Relaxed structures: amorphous Al54Ta30Nb16 oxide

A learned potential made each cell by melting and quenching, and DFT then relaxed it at 0 K.

A cell of the glass, with its volume free (Al18Nb6O67Ta10), relaxed in r2SCAN+rVV10:
101
Lattice="10.7574 0 0 0 10.7574 0 0 0 10.7574" pbc="T T T"
O 5.978 5.819 0.11
Ta 3.372 9.126 0.057
O 8.876 5.946 0.349
O 2.32 4.635 0.593
O 6.263 0.847 0.717
O 0.007 3.992 0.727
O 9.797 8.716 0.783
Al 8.947 4.054 0.9
Nb 6.688 9.443 1
O 1.632 9.461 1.136
O 7.516 7.863 1.263
Nb 10.705 10.234 1.415
O 8.805 2.324 1.478
O 5.049 3.329 1.519
O 0.73 6.949 1.485
O 3.509 7.993 1.589
Ta 5.941 4.932 1.73
Ta 9.37 7.095 1.774
Al 5.527 1.759 2.059
O 7.674 4.555 2.119
Nb 1.117 4.88 2.118
O 8.395 10.353 2.53
O 5.658 9.579 2.568
O 10.108 5.435 2.67
Ta 1.913 7.887 2.695
O 10.739 0.902 2.799
O 2.652 5.978 2.945
O 4.247 0.991 2.98
O 5.356 6.174 2.983
Ta 8.619 1.512 3.091
O 0.141 8.99 3.157
O 1.451 3.459 3.285
O 6.779 2.02 3.43
O 8.509 7.561 3.466
O 2.575 9.555 3.565
Nb 4.297 10.116 3.844
Al 0.601 2.071 3.94
O 9.699 2.763 4.185
Al 8.442 9.439 4.189
O 4.896 3.908 4.337
Ta 4.148 5.621 4.399
O 1.202 7.231 4.486
O 4.305 7.869 4.634
O 8.916 0.334 4.899
O 6.812 9.157 4.91
Al 0.427 8.777 4.971
Al 6.282 2.986 5.169
Al 8.751 7.021 5.151
O 7.596 4.242 5.268
O 9.821 5.721 5.347
O 1.553 1.706 5.382
O 2.546 5.045 5.37
O 9.504 8.586 5.437
Al 9.418 3.962 5.567
Al 0.863 5.803 5.628
O 4.482 10.639 5.598
Al 2.054 3.37 5.908
Nb 5.726 8.001 5.89
O 6.757 1.434 5.997
O 5.154 5.996 5.99
O 1.357 9.674 6.031
O 0.473 4.058 6.129
O 7.357 6.861 6.191
Al 1.472 0.438 6.737
Ta 8.358 0.923 6.723
Al 6.789 5.16 6.682
O 9.081 2.729 6.839
O 5.789 3.623 6.837
O 3.314 3.02 7.013
O 1.034 6.895 7.002
Al 4.524 10.504 7.35
O 5.075 8.813 7.405
O 8.077 10.007 7.505
O 0.039 0.773 7.704
O 2.924 0.402 7.826
O 8.168 4.909 7.907
Ta 4.395 4.089 8.14
O 5.798 5.533 8.39
Al 8.7 3.282 8.564
O 5.268 0.552 8.727
O 7.893 1.672 8.698
O 2.7 4.94 8.704
Ta 0.877 7.463 8.703
O 10.262 8.662 8.815
Al 8.545 9.073 8.901
O 10.403 3.168 9.131
O 7.807 7.505 9.071
Al 0.3 1.514 9.241
Al 3.548 1.346 9.292
O 2.503 8.227 9.399
O 1.92 2.267 9.547
O 4.539 2.873 9.483
Ta 7.399 5.781 9.543
O 0.345 5.884 9.514
Al 6.734 0.797 9.702
Nb 1.319 4.185 9.823
O 7.988 3.915 10.14
O 7.728 10.082 10.136
O 5.263 8.931 10.623
O 3.378 0.209 10.651
O 10.668 0.533 10.662

A cell of the glass, with its volume free (Al19Nb5O66Ta10), relaxed in r2SCAN+rVV10:
100
Lattice="10.7735 0 0 0 10.7735 0 0 0 10.7735" pbc="T T T"
O 0.214 1.843 0.219
O 1.691 4.047 0.504
O 2.953 1.405 0.578
O 5.739 0.348 0.846
O 6.418 3.177 0.812
O 6.581 5.661 0.815
O 2.938 7.161 0.771
Al 6.967 1.559 1.13
Ta 3.988 0.02 1.224
Ta 9.927 0.372 1.184
Nb 0.036 3.646 1.24
O 0.328 8.061 1.357
O 6.474 7.928 1.608
Ta 5.051 4.424 1.797
O 10.688 5.323 2.107
O 9.563 2.201 2.184
O 8.653 10.37 2.346
O 0.622 10.66 2.256
O 3.73 9.238 2.356
O 4.64 6.131 2.485
Al 3.476 7.493 2.457
O 4.004 3.273 2.719
Nb 6.971 6.595 2.749
O 6.974 1.508 2.944
O 8.774 6.909 2.863
Ta 0.045 7.076 2.857
O 6.637 4.505 3.09
O 0.767 3.164 3.222
O 4.119 0.742 3.275
O 1.953 7.197 3.337
Al 7.498 10.685 3.617
Al 6.98 2.977 3.942
Al 10.136 2.189 3.957
O 6.18 9.566 3.983
Al 0.658 10.112 3.953
Al 4.038 2.296 4.181
O 10.656 8.504 4.226
O 2.82 5.198 4.383
O 4.097 7.923 4.383
Ta 4.129 9.862 4.373
O 6.554 6.99 4.579
O 10.385 0.549 4.703
O 8.558 2.84 4.677
O 2.256 9.96 4.661
Ta 1.393 4.14 4.801
O 0.079 5.844 4.801
O 5.561 2.753 4.97
Al 2.858 6.866 4.986
O 2.622 2.59 5.166
Al 7.184 8.663 5.336
O 8.118 10.246 5.257
O 10.72 3.028 5.578
O 8.673 7.774 5.843
O 4.676 10.524 6.032
Al 5.68 6.575 6.13
Ta 10.443 7.332 6.083
Al 9.536 10.475 6.346
O 3.994 6.26 6.421
O 1.728 7.16 6.358
O 6.425 5.037 6.541
Ta 9.163 2.686 6.683
O 6.049 8.255 6.705
O 7.364 2.037 6.819
O 1.804 4.32 6.8
O 0.156 9.314 6.751
Ta 5.944 3.3 7.045
O 2.132 0.831 7.056
Al 2.49 2.602 7.123
O 9.938 1.169 7.314
O 4.181 2.938 7.3
Al 2.531 5.847 7.317
Al 5.116 9.59 7.46
O 10.192 6.364 7.647
Ta 1.744 9.976 7.8
O 8.633 9.906 7.861
O 9.262 3.993 7.956
O 3.467 9.09 7.957
O 6.054 10.436 8.672
O 6.367 3.404 8.851
O 2.248 2.877 8.997
O 2.701 5.838 9.044
Nb 9.226 5.533 9.214
O 1.389 8.337 9.279
O 1.419 0.089 9.366
O 7.383 5.813 9.393
Nb 7.761 10.217 9.405
O 5.069 7.365 9.68
Al 2.826 4.307 9.946
Nb 3.27 7.83 9.905
Al 1.72 1.62 10.127
O 9.833 6.986 10.114
O 7.558 8.554 10.086
Al 6.372 4.4 10.228
Al 0.038 8.387 10.428
O 9.913 9.893 10.5
O 9.626 4.289 10.629
Al 6.55 7.244 10.639
O 3.619 9.579 10.596
O 4.456 4.464 10.682
O 8.169 0.951 10.753

A cell of the glass, with its volume free (Al18Nb5O67Ta11), relaxed in r2SCAN+rVV10:
101
Lattice="10.8704 0 0 0 10.8704 0 0 0 10.8704" pbc="T T T"
O 0.897 1.385 0.046
Al 3.073 7.488 0.084
Al 5.789 6.263 0.214
O 3.064 10.848 0.189
Nb 6.123 2.771 0.287
O 5.688 4.576 0.271
O 7.973 2.788 0.357
Al 2.65 1.812 0.521
Ta 0.992 4.751 0.582
O 5.56 9.18 0.588
O 0.124 9.72 0.607
Al 9.533 10.689 0.656
O 5.753 0.871 0.931
O 2.291 3.574 0.886
O 8.543 9.266 0.891
O 10.269 3.659 1.256
Ta 10.208 8.025 1.335
O 3.361 7.896 1.743
O 9.382 1.059 1.803
O 5.818 6.884 1.859
O 5.565 2.866 2.238
O 8.916 7.061 2.228
O 3.217 1.597 2.302
O 0.719 5.456 2.371
Al 5.144 1.133 2.657
Ta 4.845 8.458 2.719
Al 7.347 6.743 2.762
O 0.421 8.016 2.818
Al 10.439 4 2.995
O 4.782 10.261 2.998
O 7.362 5.056 3.092
Al 8.67 1.335 3.347
Al 5.861 4.199 3.255
O 4.386 5.165 3.371
O 0.896 2.963 3.501
O 6.932 1.1 3.673
O 9.044 3.035 3.704
O 6.746 8.129 3.747
Al 0.231 6.619 3.921
Ta 2.513 2.275 3.986
O 9.906 5.279 4.168
O 4.529 1.787 4.4
O 4.434 7.675 4.478
O 9.428 0.443 4.666
O 6.428 3.622 4.833
O 1.856 6.554 4.792
Nb 3.535 5.614 4.915
Ta 8.28 4.309 4.994
O 2.018 0.926 5.077
O 2.922 3.875 5.146
Nb 6.058 1.57 5.417
O 7.482 6.116 5.411
O 10.645 7.631 5.489
Ta 6.264 7.513 5.564
O 8.073 2.291 6.134
O 5.024 5.851 6.125
O 5.807 10.68 6.07
O 7.665 8.626 6.31
O 2.25 9.583 6.337
Ta 9.452 0.708 6.484
Ta 1.535 7.89 6.469
O 9.269 4.464 6.587
Al 9.403 8.168 6.692
O 0.222 1.535 6.908
O 9.873 9.854 6.918
Ta 1.891 0.542 7.1
O 5.743 2.422 7.075
O 2.935 6.817 7.231
O 5.341 8.233 7.203
O 3.279 1.611 7.643
O 7.785 0.446 7.716
O 9.118 6.876 7.828
Nb 6.391 9.823 7.758
Al 7.471 2.249 7.964
O 0.572 8.179 7.987
Ta 4.59 6.09 8.128
O 0.626 5.744 8.314
O 4.171 4.345 8.376
Nb 9.896 4.81 8.355
O 6.417 6.061 8.357
Al 4.533 2.563 8.554
O 9.064 2.809 8.698
O 1.381 10.72 8.707
Al 7.875 6.783 9.047
O 7.457 8.778 9.051
O 5.312 10.53 9.07
O 6.303 2.442 9.271
Al 0.944 7.157 9.417
O 8.685 5.257 9.617
O 0.167 3.821 9.842
O 9.347 0.647 10.04
O 4.489 6.903 10.019
O 1.989 8.534 10.108
O 4.092 2.239 10.299
Al 1.482 10.338 10.423
O 2.076 6.078 10.53
Ta 9.829 2.383 10.594
O 7.298 7.037 10.723
O 10.613 6.906 10.762
Al 7.141 8.782 10.82
Al 4.781 10.669 10.788

A cell of the glass, with its volume free (Al18Nb6O67Ta10), relaxed in r2SCAN+rVV10:
101
Lattice="10.8195 0 0 0 10.8195 0 0 0 10.8195" pbc="T T T"
O 3.806 2.3 0.075
O 8.558 3.139 0.14
O 8.945 9.04 0.062
Ta 6.889 2.129 0.206
Al 1.862 8.246 0.223
Al 7.29 10.093 0.247
O 7.49 6.097 0.318
O 5.769 0.462 0.447
O 5.019 7.298 0.369
Nb 3.738 0.213 0.593
O 3.398 9.142 0.575
O 0.13 4.107 0.797
O 9.974 6.735 0.83
O 8.172 0.693 0.866
Al 5.76 5.622 0.857
O 6.033 3.523 1.156
Al 8.332 7.504 1.228
O 6.862 8.679 1.178
O 0.753 9.383 1.177
O 4.099 5.037 1.335
O 1.882 6.766 1.338
Ta 10.073 10.425 1.29
Al 4.246 3.302 1.471
Nb 9.609 2.939 1.726
O 2.43 0.695 1.76
O 10.57 1.346 1.942
Ta 0.365 5.772 2.042
Nb 5.073 8.573 2.177
Al 3.182 5.914 2.541
O 6.045 6.436 2.507
O 4.529 10.339 2.509
O 1.826 4.698 2.766
O 9.172 9.685 2.756
O 3.769 2.654 2.993
O 8.302 2.916 3.007
O 10.014 4.529 3.009
O 8.627 6.988 2.978
O 3.744 7.552 2.952
O 0.476 7.073 3.547
O 6.379 8.807 3.646
Nb 2.889 0.576 3.719
Al 2.526 3.536 4
Ta 6.943 6.833 4.119
O 2.019 9.786 4.121
O 1.731 1.887 4.204
O 3.709 5.068 4.188
Al 8.072 9.771 4.185
O 7.312 0.553 4.282
Al 8.819 4.143 4.324
O 7.378 5.097 4.613
Al 9.787 7.195 4.584
Al 1.5 8.202 4.642
O 4.27 0.709 4.998
O 8.275 8.087 5.117
Al 5.936 0.56 5.314
O 9.815 5.544 5.367
O 9.45 2.985 5.506
O 1.629 3.997 5.533
O 5.559 6.996 5.531
O 2.7 7.271 5.48
O 9.239 10.574 5.456
O 0.012 8.289 5.617
Al 8.603 1.411 5.813
Ta 4.033 6.014 5.819
O 6.773 1.926 6.243
O 5.009 4.316 6.434
Ta 0.122 4.417 6.485
O 6.331 10.063 6.456
Al 9.968 9.465 6.565
O 0.956 5.828 7.325
Ta 5.973 3.119 7.444
O 9.134 1.37 7.553
O 1.648 1.557 7.625
O 3.733 6.132 7.779
O 0.119 10.223 7.835
O 4.399 2.158 7.929
O 7.448 4.336 7.87
O 8.832 8.908 7.906
Ta 6.82 9.15 7.951
O 10.647 3.474 8.228
O 6.638 7.154 8.273
Ta 10.747 1.288 8.476
Al 2.161 5.776 8.645
O 4.984 8.866 8.691
Ta 2.864 2.064 9.024
O 9.136 6.348 8.956
O 2.461 4.003 9.08
Nb 7.443 5.688 9.144
O 6.516 2.451 9.287
Al 10.002 9.428 9.271
O 7.116 10.305 9.319
Nb 4.605 7.169 9.357
O 3.004 0.233 9.661
O 2.748 7.2 9.701
O 0.453 8.27 9.733
O 5.534 5.342 9.766
O 0.821 5.589 9.818
Al 0.716 3.855 9.87
O 0.985 2.117 10.018
Al 10.455 6.768 9.958
O 10.181 0.201 10.058

A cell of the glass, with its volume free (Al19Nb5O66Ta10), relaxed in r2SCAN+rVV10:
100
Lattice="10.763 0 0 0 10.763 0 0 0 10.763" pbc="T T T"
O 2.5 5.244 0.084
Nb 9.812 6.006 0.118
O 10.393 7.752 0.35
Al 7.621 9.459 0.387
O 5.908 9.944 0.466
O 3.362 8.856 0.826
O 0.72 10.508 0.834
O 3.438 0.783 0.927
O 8.282 5.788 1.087
Ta 1.709 1.435 1.31
O 6.12 2.237 1.263
Al 9.732 3.444 1.393
Al 9.718 0.176 1.496
O 0.112 4.912 1.479
O 10.441 1.845 1.642
O 7.755 8.202 1.59
O 7.955 10.756 1.738
Al 1.911 5.075 1.84
O 2.56 3.343 1.886
O 5.274 7.42 2.221
O 6.086 4.922 2.323
O 2.609 6.653 2.336
Nb 6.992 6.698 2.351
O 8.388 3.431 2.511
Ta 3.564 8.201 2.588
Nb 6.569 3.202 2.773
Al 6.653 10.628 2.9
O 10.237 10.126 3.019
O 4.951 9.985 3.13
O 2.128 1.309 3.259
O 2.196 9.287 3.495
O 1.676 4.641 3.702
O 6.846 1.384 3.794
O 4.633 3.136 3.874
Ta 2.609 2.932 4.03
O 7.485 6.758 4.113
O 0.799 7.356 4.219
Ta 0.478 9.354 4.299
O 7.083 9.539 4.308
O 4.309 7.901 4.684
Al 5.375 9.321 4.708
O 9.667 5.382 4.876
O 6.978 3.637 5.074
Ta 0.818 5.79 5.085
O 9.596 8.465 5.096
O 0.945 2.677 5.152
Al 7.614 1.75 5.341
Al 8.627 6.957 5.432
O 9.154 2.666 5.464
Al 5.242 3.185 5.615
Al 8.257 9.528 5.592
O 0.579 10.701 5.643
O 2.735 5.901 5.754
O 8.671 0.387 5.937
O 3.407 2.906 5.867
Al 8.543 4.288 5.901
Nb 10.591 1.595 6.31
O 6.068 1.696 6.401
Ta 3.738 7.29 6.447
O 5.304 9.819 6.358
O 7.779 8.266 6.717
O 8.175 5.869 6.771
O 2.579 8.701 6.84
O 0.342 6.248 6.851
O 5.312 4.249 7.037
O 5.439 6.947 7.222
O 3.541 0.808 7.404
Al 2.743 2.382 7.418
O 1.093 1.919 7.596
O 9.408 3.952 7.582
Ta 5.591 0.344 7.725
Al 2.893 10.022 7.932
Al 9.969 5.565 7.979
O 9.499 1.467 8.261
O 3.325 6.261 8.348
Nb 7.227 7.181 8.295
O 7.279 10.648 8.312
O 10.322 9.516 8.423
O 3.074 3.676 8.555
Ta 4.764 4.984 8.582
O 4.463 9.565 8.745
Al 8.984 10.651 8.748
Al 8.862 2.973 8.974
O 8.88 6.406 9.114
O 7.165 2.768 9.183
O 0.356 5.47 9.352
O 6.248 5.869 9.357
O 5.038 1.125 9.54
Al 1.939 6.192 9.461
O 2.104 10.354 9.455
O 1.65 7.874 9.563
O 7.342 8.445 9.584
Ta 0.544 9.276 10.005
Al 5.921 2.481 10.302
O 4.748 3.819 10.252
Al 2.942 3.591 10.37
O 1.672 2.409 10.493
O 9.396 3.741 10.468
O 9.194 10.275 10.521
Ta 4.233 10.229 10.577

A cell of the glass, with its volume free (Al18Nb6O67Ta10), relaxed in r2SCAN+rVV10:
101
Lattice="11.0467 0 0 0 11.0467 0 0 0 11.0467" pbc="T T T"
O 0.756 2.207 0.109
Ta 3.504 7.034 0.234
Al 8.472 6.532 0.294
O 4.972 4.162 0.404
O 4.005 0.206 0.45
O 10.131 4.43 0.531
Al 5.746 0.328 0.714
O 1.676 6.294 1.015
Ta 10.183 2.684 1.184
O 1.502 10.457 1.327
O 5.881 9.537 1.364
O 10.493 0.66 1.739
O 8.408 2.294 1.788
O 4.346 6.425 1.767
Al 3.008 0.1 1.932
O 10.305 8.845 1.861
O 8.261 6.65 1.984
Al 4.913 4.772 2.052
O 5.94 1.178 2.231
O 2.643 1.671 2.553
O 0.133 3.102 2.67
Al 1.441 6.467 2.829
Al 9.368 7.638 2.845
O 6.384 4.544 3.004
Nb 10.595 10.239 3.019
Ta 7.586 1.244 3.127
Al 5.493 9.536 3.084
O 3.781 10.108 3.141
O 3.747 4.092 3.162
O 10.743 6.581 3.185
O 2.398 7.663 3.516
Nb 1.876 2.938 3.638
O 1.374 4.98 3.844
O 6.838 10.472 3.779
O 9.163 0.29 3.857
O 9.23 8.923 4.095
O 1.047 10.087 4.053
O 9.034 4.483 4.202
Al 2.587 9.202 4.185
O 5.502 8.259 4.305
O 7.563 2.457 4.481
Nb 7.138 4.532 4.677
Nb 10.614 5.279 4.761
O 1.029 1.923 4.915
Al 4.266 4.217 4.851
O 7.614 6.388 4.964
Al 8.108 10.055 4.958
O 2.881 3.352 5.342
O 5.256 5.61 5.273
O 5.556 3.176 5.371
Ta 6.134 7.303 5.758
O 3.106 9.498 5.838
O 10.423 6.695 5.911
O 0.085 4.016 6.044
O 7.83 0.479 6.076
O 5.179 0.583 6.075
O 7.409 8.909 6.24
Nb 6.645 1.849 6.379
Ta 1.487 2.87 6.731
O 7.609 3.777 6.69
Ta 3.728 10.84 6.932
O 2.536 1.16 6.994
O 4.864 7.425 7.303
O 2.454 4.315 7.542
O 7.098 6.369 7.513
Al 10.469 6.821 7.66
Al 7.949 9.102 7.921
O 6.297 1.84 8.242
O 9.676 5.323 8.19
O 1.001 6.852 8.345
O 9.436 8.166 8.296
O 0.694 2.449 8.37
Ta 7.983 4.69 8.401
O 8.319 10.779 8.476
Al 2.118 5.597 8.644
O 5.695 4.639 8.749
O 4.122 10.271 8.677
Ta 5.692 6.731 8.855
O 6.649 8.522 8.968
O 8.174 3.078 9.355
O 3.608 6.207 9.515
Nb 7.879 1.083 9.645
O 3.425 2.663 9.678
O 1.83 0.276 9.822
Al 1.645 2.866 9.771
Ta 5.17 3.184 9.9
O 1.401 4.637 9.998
O 7.509 5.823 10.019
Al 9.762 8.358 10.052
O 10.703 9.743 10.195
Al 3.235 10.36 10.171
O 9.526 1.195 10.587
O 6.924 10.683 10.598
O 10.197 6.79 10.698
O 5.388 7.494 10.682
O 6.226 1.852 10.761
Al 6.617 8.899 10.837
O 3.025 8.766 10.939
Ta 0.385 0.154 11.008
Al 0.336 5.565 11.045
O 8.254 8.297 10.952
